Relaxed surfaces of Mg5Bi2Te2 (P42/nmc)

Miller indices refer to the conventional cell with roughly a = 9.3 Å, c = 26.4 Å. A slab's termination, or an adsorbate's site, needn't be the most stable one. Unless it was free, the lattice is the bulk crystal's, which may come from another functional.

A (100) slab (32 Bi, 80 Mg and 32 Te atoms), relaxed in r2SCAN+rVV10 with the first 72 atoms held:
144
Lattice="9.3445 0 0 0 26.4121 0 0 0 30.9873" pbc="T T F"
Mg 0 18.025 11.902
Mg 4.672 18.025 11.902
Te 2.337 0 12.078
Te 7.007 0 12.078
Mg 0 1.542 12.076
Mg 4.672 1.558 12.076
Mg 0 5.049 12.076
Bi 2.336 6.603 12.077
Bi 7.008 6.603 12.077
Mg 4.672 8.157 12.077
Mg 0 11.648 12.078
Mg 4.672 11.664 12.077
Te 2.335 13.206 12.076
Te 7.01 13.206 12.076
Bi 2.336 19.809 12.077
Bi 7.008 19.809 12.077
Mg 0 21.593 12.251
Mg 4.672 21.593 12.251
Te 4.672 3.087 14.413
Bi 0 3.28 14.413
Mg 2.511 4.819 14.413
Mg 6.834 4.819 14.413
Mg 2.162 8.387 14.413
Mg 7.183 8.387 14.413
Bi 4.672 9.925 14.413
Te 0 10.117 14.413
Mg 2.337 14.748 14.413
Mg 7.008 14.748 14.413
Bi 0 16.486 14.413
Bi 4.672 16.487 14.413
Mg 2.337 18.255 14.413
Mg 7.008 18.255 14.413
Te 0 23.323 14.413
Te 4.672 23.325 14.413
Mg 2.335 24.854 14.413
Mg 7.009 24.854 14.413
Mg 0 21.593 16.575
Mg 4.672 21.593 16.574
Te 2.337 0 16.748
Te 7.007 0 16.748
Mg 0 1.542 16.75
Mg 4.672 1.558 16.75
Mg 0 5.049 16.749
Bi 2.336 6.603 16.749
Bi 7.008 6.603 16.749
Mg 4.672 8.157 16.748
Mg 0 11.648 16.748
Mg 4.672 11.664 16.748
Bi 2.336 19.809 16.749
Bi 7.008 19.809 16.749
Te 2.335 13.206 16.75
Te 7.01 13.206 16.75
Mg 0 18.025 16.923
Mg 4.672 18.025 16.923
Te 4.672 3.089 19.085
Bi 0 3.281 19.085
Mg 2.51 4.819 19.085
Mg 6.834 4.819 19.085
Mg 2.162 8.387 19.085
Mg 7.183 8.387 19.085
Bi 4.672 9.926 19.085
Te 0 10.119 19.085
Mg 2.337 14.764 19.085
Mg 7.007 14.764 19.085
Te 0 16.293 19.085
Te 4.672 16.295 19.085
Mg 2.336 21.363 19.085
Mg 7.009 21.363 19.085
Bi 0 23.131 19.085
Bi 4.672 23.132 19.085
Mg 2.336 24.87 19.085
Mg 7.009 24.87 19.085
Bi 2.336 19.895 6.902
Bi 7.009 19.895 6.902
Bi 2.338 6.596 7.219
Bi 7.006 6.596 7.219
Te 2.358 13.374 7.307
Te 6.987 13.374 7.307
Te 2.309 26.209 7.285
Te 7.035 26.209 7.285
Mg 0 21.597 7.389
Mg 4.672 21.597 7.389
Mg 4.672 1.041 7.926
Mg 0 12.127 7.934
Mg 4.672 18.45 7.932
Mg 0 18.45 7.934
Mg 0 1.137 8
Mg 4.672 12.052 8.002
Mg 0 5.684 8.14
Mg 4.672 7.529 8.132
Mg 2.591 4.891 9.602
Mg 6.753 4.891 9.602
Mg 2.086 8.306 9.603
Mg 7.258 8.306 9.603
Mg 2.337 21.247 9.606
Mg 7.007 21.247 9.606
Mg 2.339 14.735 9.696
Mg 7.006 14.735 9.696
Te 0 16.361 9.678
Te 4.672 16.365 9.681
Mg 2.331 24.913 9.712
Mg 7.013 24.913 9.712
Te 4.672 3.047 9.768
Bi 0 3.305 9.775
Bi 4.672 9.892 9.783
Te 0 10.135 9.789
Bi 0 23.125 9.764
Bi 4.672 23.133 9.76
Te 2.351 13.16 21.349
Te 6.994 13.16 21.349
Te 2.322 0.005 21.365
Te 7.022 0.005 21.365
Bi 2.327 6.605 21.415
Bi 7.017 6.605 21.415
Mg 0 17.944 21.357
Mg 4.672 17.945 21.355
Mg 4.672 1.57 21.468
Mg 0 1.654 21.545
Mg 0 4.987 21.499
Mg 4.672 8.187 21.503
Mg 0 11.583 21.484
Bi 2.336 19.793 21.486
Bi 7.009 19.793 21.486
Mg 4.672 11.495 21.558
Mg 0 21.638 21.672
Mg 4.672 21.638 21.671
Mg 2.33 15.178 23.14
Mg 7.014 15.178 23.14
Mg 2.518 4.351 23.223
Mg 6.827 4.351 23.223
Mg 2.156 8.829 23.24
Mg 7.189 8.829 23.24
Mg 2.337 24.374 23.192
Mg 7.007 24.374 23.192
Mg 2.339 18.313 23.821
Mg 7.005 18.313 23.821
Te 4.672 2.866 23.908
Bi 0 3.262 23.885
Bi 4.672 9.921 23.905
Te 0 10.323 23.93
Te 0 23.153 23.966
Te 4.672 23.151 23.967
Bi 0 16.624 24.112
Bi 4.672 16.616 24.103

A (100) slab (32 Bi, 80 Mg and 32 Te atoms), relaxed in r2SCAN+rVV10 with the first 90 atoms held:
144
Lattice="9.3445 0 0 0 26.4121 0 0 0 33.3246" pbc="T T F"
Mg 0 18.025 11.902
Mg 4.672 18.025 11.902
Te 2.337 0 12.078
Te 7.007 0 12.078
Mg 0 1.542 12.076
Mg 4.672 1.558 12.076
Mg 0 5.049 12.076
Bi 2.336 6.603 12.077
Bi 7.008 6.603 12.077
Mg 4.672 8.157 12.077
Mg 0 11.648 12.078
Mg 4.672 11.664 12.077
Te 2.335 13.206 12.076
Te 7.01 13.206 12.076
Bi 2.336 19.809 12.077
Bi 7.008 19.809 12.077
Mg 0 21.593 12.251
Mg 4.672 21.593 12.251
Te 4.672 3.087 14.413
Bi 0 3.28 14.413
Mg 2.511 4.819 14.413
Mg 6.834 4.819 14.413
Mg 2.162 8.387 14.413
Mg 7.183 8.387 14.413
Bi 4.672 9.925 14.413
Te 0 10.117 14.413
Mg 2.337 14.748 14.413
Mg 7.008 14.748 14.413
Bi 0 16.486 14.413
Bi 4.672 16.487 14.413
Mg 2.337 18.255 14.413
Mg 7.008 18.255 14.413
Te 0 23.323 14.413
Te 4.672 23.325 14.413
Mg 2.335 24.854 14.413
Mg 7.009 24.854 14.413
Mg 0 21.593 16.575
Mg 4.672 21.593 16.574
Te 2.337 0 16.748
Te 7.007 0 16.748
Mg 0 1.542 16.75
Mg 4.672 1.558 16.75
Mg 0 5.049 16.749
Bi 2.336 6.603 16.749
Bi 7.008 6.603 16.749
Mg 4.672 8.157 16.748
Mg 0 11.648 16.748
Mg 4.672 11.664 16.748
Bi 2.336 19.809 16.749
Bi 7.008 19.809 16.749
Te 2.335 13.206 16.75
Te 7.01 13.206 16.75
Mg 0 18.025 16.923
Mg 4.672 18.025 16.923
Te 4.672 3.089 19.085
Bi 0 3.281 19.085
Mg 2.51 4.819 19.085
Mg 6.834 4.819 19.085
Mg 2.162 8.387 19.085
Mg 7.183 8.387 19.085
Bi 4.672 9.926 19.085
Te 0 10.119 19.085
Mg 2.337 14.764 19.085
Mg 7.007 14.764 19.085
Te 0 16.293 19.085
Te 4.672 16.295 19.085
Mg 2.336 21.363 19.085
Mg 7.009 21.363 19.085
Bi 0 23.131 19.085
Bi 4.672 23.132 19.085
Mg 2.336 24.87 19.085
Mg 7.009 24.87 19.085
Mg 0 18.025 21.247
Mg 4.672 18.025 21.247
Te 2.337 0 21.422
Te 7.007 0 21.422
Mg 0 1.542 21.421
Mg 4.672 1.558 21.42
Mg 0 5.049 21.421
Bi 2.336 6.603 21.421
Bi 7.008 6.603 21.421
Mg 4.672 8.157 21.422
Mg 0 11.648 21.422
Mg 4.672 11.664 21.422
Te 2.335 13.206 21.42
Te 7.01 13.206 21.42
Bi 2.336 19.809 21.421
Bi 7.008 19.809 21.421
Mg 0 21.593 21.596
Mg 4.672 21.593 21.596
Bi 2.327 20.059 6.867
Bi 7.018 20.059 6.867
Mg 0 21.845 7.239
Te 2.272 26.12 7.287
Te 7.072 26.12 7.287
Mg 4.672 21.715 7.42
Mg 4.672 0.739 7.995
Mg 0 18.868 8.033
Mg 0 1.004 8.094
Mg 4.672 19.005 8.598
Te 4.672 16.334 9.499
Te 0 16.457 9.49
Te 4.672 3.013 9.616
Bi 0 3.341 9.65
Te 0 10.362 9.617
Mg 2.365 21.269 9.566
Mg 6.979 21.269 9.566
Bi 4.672 9.997 9.73
Bi 0 23.115 9.814
Bi 4.672 23.221 9.831
Mg 2.292 24.848 9.76
Mg 7.052 24.848 9.76
Mg 2.478 4.517 10.198
Mg 6.866 4.517 10.198
Mg 2.17 8.906 10.303
Mg 7.175 8.906 10.303
Mg 2.323 15.277 10.381
Mg 7.021 15.277 10.381
Mg 2.339 24.309 23.202
Mg 7.006 24.309 23.202
Bi 0 3.203 23.712
Mg 2.634 4.596 23.679
Mg 6.711 4.596 23.679
Bi 4.672 9.933 23.707
Te 0 10.004 23.675
Te 4.672 2.792 23.84
Mg 2.308 14.855 23.75
Mg 7.037 14.855 23.75
Bi 4.672 16.623 23.822
Mg 2.351 18.211 23.756
Mg 6.993 18.211 23.756
Mg 2.185 8.249 23.865
Mg 7.159 8.249 23.865
Bi 0 16.673 23.852
Te 0 23.094 23.916
Te 4.672 23.087 23.918
Mg 0 5.59 25.172
Mg 4.672 12.255 25.342
Mg 0 12.132 25.413
Mg 4.672 8.073 25.816
Te 2.319 13.394 26.095
Te 7.026 13.394 26.095
Bi 2.513 6.372 26.165
Bi 6.831 6.372 26.165

A (101) slab (32 Bi, 80 Mg and 32 Te atoms), relaxed in r2SCAN+rVV10 with the first 78 atoms held:
144
Lattice="9.3445 0 0 0 28.0164 0 0 0 32.0025" pbc="T T F"
Mg 2.162 6.348 11.634
Mg 7.183 6.348 11.634
Mg 2.336 20.14 11.558
Mg 7.009 20.14 11.558
Mg 0 27.132 11.554
Mg 4.672 27.148 11.56
Bi 4.672 7.799 12.148
Bi 0 21.807 12.148
Bi 4.672 21.807 12.148
Te 0 7.98 12.212
Mg 0 16.272 12.482
Mg 4.672 16.272 12.483
Mg 0 2.422 12.724
Mg 2.336 23.446 12.728
Mg 7.009 23.446 12.728
Bi 2.336 3.887 13.242
Bi 7.008 3.887 13.242
Bi 2.336 17.896 13.242
Bi 7.008 17.896 13.242
Mg 4.672 5.352 13.76
Mg 2.337 12.345 13.756
Mg 7.008 12.345 13.756
Mg 0 19.519 14.001
Mg 4.672 19.52 14.002
Bi 0 13.984 14.336
Bi 4.672 13.984 14.336
Te 4.672 27.812 14.272
Bi 0 27.993 14.336
Mg 2.51 1.427 14.849
Mg 6.834 1.427 14.849
Mg 0 8.644 14.924
Mg 4.672 8.659 14.929
Mg 2.337 15.652 14.926
Mg 7.008 15.652 14.926
Te 2.335 10.112 15.445
Te 7.01 10.112 15.445
Te 2.337 24.12 15.445
Te 7.007 24.12 15.445
Mg 2.162 4.79 16.039
Mg 7.183 4.79 16.039
Mg 0 25.574 15.958
Mg 4.672 25.59 15.963
Bi 4.672 6.241 16.553
Te 0 6.423 16.617
Te 0 20.429 16.616
Te 4.672 20.431 16.617
Mg 0 0.864 17.128
Mg 2.335 21.872 17.127
Mg 7.009 21.872 17.127
Mg 0 14.597 17.216
Mg 4.672 14.597 17.216
Bi 2.336 2.329 17.647
Bi 7.008 2.329 17.647
Bi 2.336 16.337 17.647
Bi 7.008 16.337 17.647
Mg 0 18.077 18.077
Mg 4.672 18.078 18.077
Mg 4.672 3.794 18.165
Mg 2.337 10.802 18.166
Mg 7.007 10.802 18.166
Te 0 12.244 18.676
Te 4.672 12.245 18.677
Te 4.672 26.252 18.676
Bi 0 26.434 18.741
Mg 0 7.085 19.33
Mg 4.672 7.1 19.335
Mg 2.511 27.884 19.254
Mg 6.834 27.884 19.254
Te 2.335 8.554 19.848
Te 7.01 8.554 19.848
Te 2.337 22.562 19.848
Te 7.007 22.562 19.848
Mg 2.162 3.231 20.444
Mg 7.183 3.231 20.444
Mg 2.336 17.023 20.367
Mg 7.009 17.023 20.367
Mg 0 24.015 20.364
Mg 4.672 24.031 20.37
Te 0 23.626 7.534
Te 4.672 23.617 7.53
Bi 4.672 9.283 7.624
Te 0 9.597 7.726
Mg 2.157 7.927 7.959
Mg 7.187 7.927 7.959
Bi 2.336 19.697 8.594
Bi 7.008 19.697 8.594
Mg 2.34 24.501 8.634
Mg 7.004 24.501 8.634
Bi 2.5 5.221 8.854
Bi 6.845 5.221 8.854
Mg 0 18.209 9.086
Mg 4.672 18.206 9.088
Mg 0 21.466 9.225
Mg 4.672 21.462 9.226
Mg 0 4.231 9.307
Mg 4.672 6.912 9.386
Te 4.672 1.109 9.699
Te 0 15.478 9.745
Te 4.672 15.474 9.748
Bi 0 1.447 9.946
Mg 2.334 14.04 10.051
Mg 7.011 14.04 10.051
Mg 4.672 10.052 10.311
Mg 0 10.092 10.401
Mg 2.616 2.729 10.479
Mg 6.728 2.729 10.479
Te 2.343 11.584 11.103
Te 7.001 11.584 11.103
Te 2.332 25.651 11.125
Te 7.012 25.651 11.125
Bi 4.672 4.595 20.991
Te 0 4.863 21.007
Bi 0 18.699 20.968
Bi 4.672 18.702 20.976
Mg 0 12.916 21.379
Mg 4.672 12.92 21.38
Mg 0 27.346 21.362
Mg 2.332 20.357 21.564
Mg 7.013 20.357 21.564
Mg 4.672 1.733 21.789
Bi 2.107 0.951 22.274
Bi 7.237 0.951 22.274
Bi 2.335 14.758 22.284
Bi 7.01 14.758 22.284
Mg 2.341 9.195 22.577
Mg 7.004 9.195 22.577
Mg 0 16.34 22.595
Mg 4.672 16.336 22.593
Mg 2.46 26.303 23.009
Mg 6.885 26.303 23.009
Te 4.672 24.694 23.131
Bi 0 24.949 23.186
Mg 4.672 6.133 23.346
Mg 0 6.192 23.397
Bi 0 10.834 23.43
Bi 4.672 10.842 23.43
Mg 2.334 12.342 23.776
Mg 7.011 12.342 23.776
Mg 0 22.278 23.947
Mg 4.672 22.08 24.045
Te 2.296 20.79 24.291
Te 7.048 20.79 24.291
Te 2.353 7.123 24.407
Te 6.991 7.123 24.407

A (113) slab (32 Bi, 80 Mg and 32 Te atoms), relaxed in r2SCAN+rVV10 with the first 54 atoms held:
144
Lattice="13.2151 0 0 6.6076 33.0233 0 0 0 24.8326" pbc="T T F"
Mg 14.867 9.643 10.412
Mg 14.867 26.154 10.413
Te 9.911 7.083 10.557
Te 6.608 23.594 10.556
Bi 3.304 7.236 10.672
Bi 13.215 23.748 10.672
Mg 11.564 21.366 10.949
Mg 4.956 4.854 10.95
Mg 11.563 4.868 10.959
Mg 4.955 21.379 10.96
Te 3.302 2.63 11.345
Te 9.913 2.63 11.345
Te 6.608 19.142 11.344
Te 13.215 19.14 11.347
Mg 4.956 0.405 11.741
Mg 11.563 0.391 11.732
Mg 4.956 16.916 11.741
Mg 11.563 16.904 11.731
Bi 6.608 14.534 12.018
Bi 9.911 31.046 12.019
Te 13.215 14.689 12.135
Te 16.519 31.199 12.134
Mg 8.259 12.128 12.278
Mg 11.687 12.387 12.318
Mg 8.259 28.64 12.278
Mg 18.048 28.898 12.318
Mg 4.832 12.238 12.515
Mg 11.687 28.75 12.515
Bi 6.608 9.894 12.667
Bi 13.215 9.894 12.667
Bi 9.911 26.406 12.667
Bi 16.519 26.406 12.667
Mg 8.383 7.55 12.819
Mg 8.136 24.061 12.818
Mg 1.529 7.401 13.015
Mg 14.99 23.913 13.016
Mg 4.956 7.659 13.055
Mg 11.564 24.172 13.055
Te 13.215 5.099 13.199
Te 16.519 21.612 13.2
Bi 6.608 5.254 13.315
Bi 9.911 21.765 13.314
Mg 1.653 2.884 13.602
Mg 8.259 2.872 13.592
Mg 8.259 19.383 13.592
Mg 14.868 19.396 13.601
Te 6.608 0.646 13.989
Te 13.215 0.648 13.987
Te 9.913 17.158 13.988
Te 16.517 17.158 13.988
Mg 8.259 14.934 14.383
Mg 14.868 14.92 14.374
Mg 8.259 31.445 14.384
Mg 14.868 31.432 14.373
Bi 7.073 14.071 6.986
Bi 9.447 30.572 6.986
Bi 13.416 13.933 7.166
Bi 16.317 30.451 7.168
Te 6.598 9.041 7.834
Mg 11.844 11.62 7.761
Te 9.931 25.54 7.835
Mg 17.886 28.133 7.759
Bi 13.31 9.146 7.918
Mg 14.888 11.624 7.922
Bi 16.419 25.664 7.915
Mg 14.846 28.141 7.923
Mg 7.565 11.602 8.039
Mg 8.961 28.103 8.041
Te 12.949 4.421 8.586
Te 16.756 20.925 8.63
Te 10.117 21.005 8.619
Te 6.441 4.486 8.673
Mg 14.334 6.707 8.912
Mg 7.725 6.837 8.906
Mg 15.415 23.215 8.919
Mg 8.782 23.349 8.9
Mg 5.102 14.085 8.966
Mg 11.421 30.611 8.963
Bi 6.226 0.052 9.174
Bi 3.688 16.544 9.171
Te 12.951 0.073 9.37
Mg 11.695 14.26 9.381
Te 10.173 16.606 9.371
Mg 18.03 30.761 9.391
Mg 8.205 14.549 9.515
Mg 8.312 31.043 9.516
Mg 7.761 2.266 9.616
Mg 1.173 2.398 9.643
Mg 15.388 18.761 9.629
Mg 8.716 18.93 9.627
Mg 14.986 14.529 9.684
Mg 14.745 31.051 9.68
Mg 4.966 9.553 9.955
Bi 9.968 11.891 9.975
Mg 11.553 26.065 9.964
Bi 6.55 28.394 9.975
Bi 3.396 11.951 10.118
Bi 13.12 28.467 10.117
Mg 11.542 9.385 10.283
Mg 18.188 25.896 10.276
Bi 9.948 12.462 14.792
Te 3.276 12.567 14.79
Bi 6.569 28.978 14.793
Te 13.245 29.075 14.789
Mg 4.9 10.031 14.996
Mg 14.682 10.291 14.977
Mg 11.62 26.541 14.996
Mg 15.052 26.795 14.979
Mg 4.407 5.222 15.106
Mg 11.199 5.302 15.073
Mg 11.608 9.885 15.119
Mg 12.122 21.718 15.096
Mg 5.31 21.83 15.079
Mg 18.125 26.405 15.12
Mg 8.191 10.203 15.309
Mg 8.329 26.723 15.307
Bi 3.137 7.803 15.459
Bi 9.712 7.801 15.467
Bi 6.806 24.322 15.466
Bi 13.378 24.309 15.461
Mg 10.994 0.902 15.611
Mg 5.507 17.429 15.621
Mg 12.091 17.393 15.647
Mg 4.45 0.902 15.663
Mg 8.156 5.515 15.69
Mg 8.355 22.034 15.681
Te 2.978 3.169 16.043
Te 13.546 19.668 16.051
Bi 9.63 3.251 16.217
Bi 6.882 19.773 16.207
Mg 5.449 13.185 16.442
Mg 11.078 29.695 16.443
Mg 12.335 12.845 16.52
Mg 17.391 29.357 16.521
Te 13.483 15.304 16.707
Te 16.247 31.816 16.701
Te 6.885 15.389 16.797
Te 9.643 31.901 16.804
Mg 3.033 10.015 17.519
Bi 13.368 10.38 17.526
Te 5.927 10.677 17.483
Mg 13.486 26.522 17.521
Bi 16.367 26.888 17.528
Te 10.59 27.19 17.481
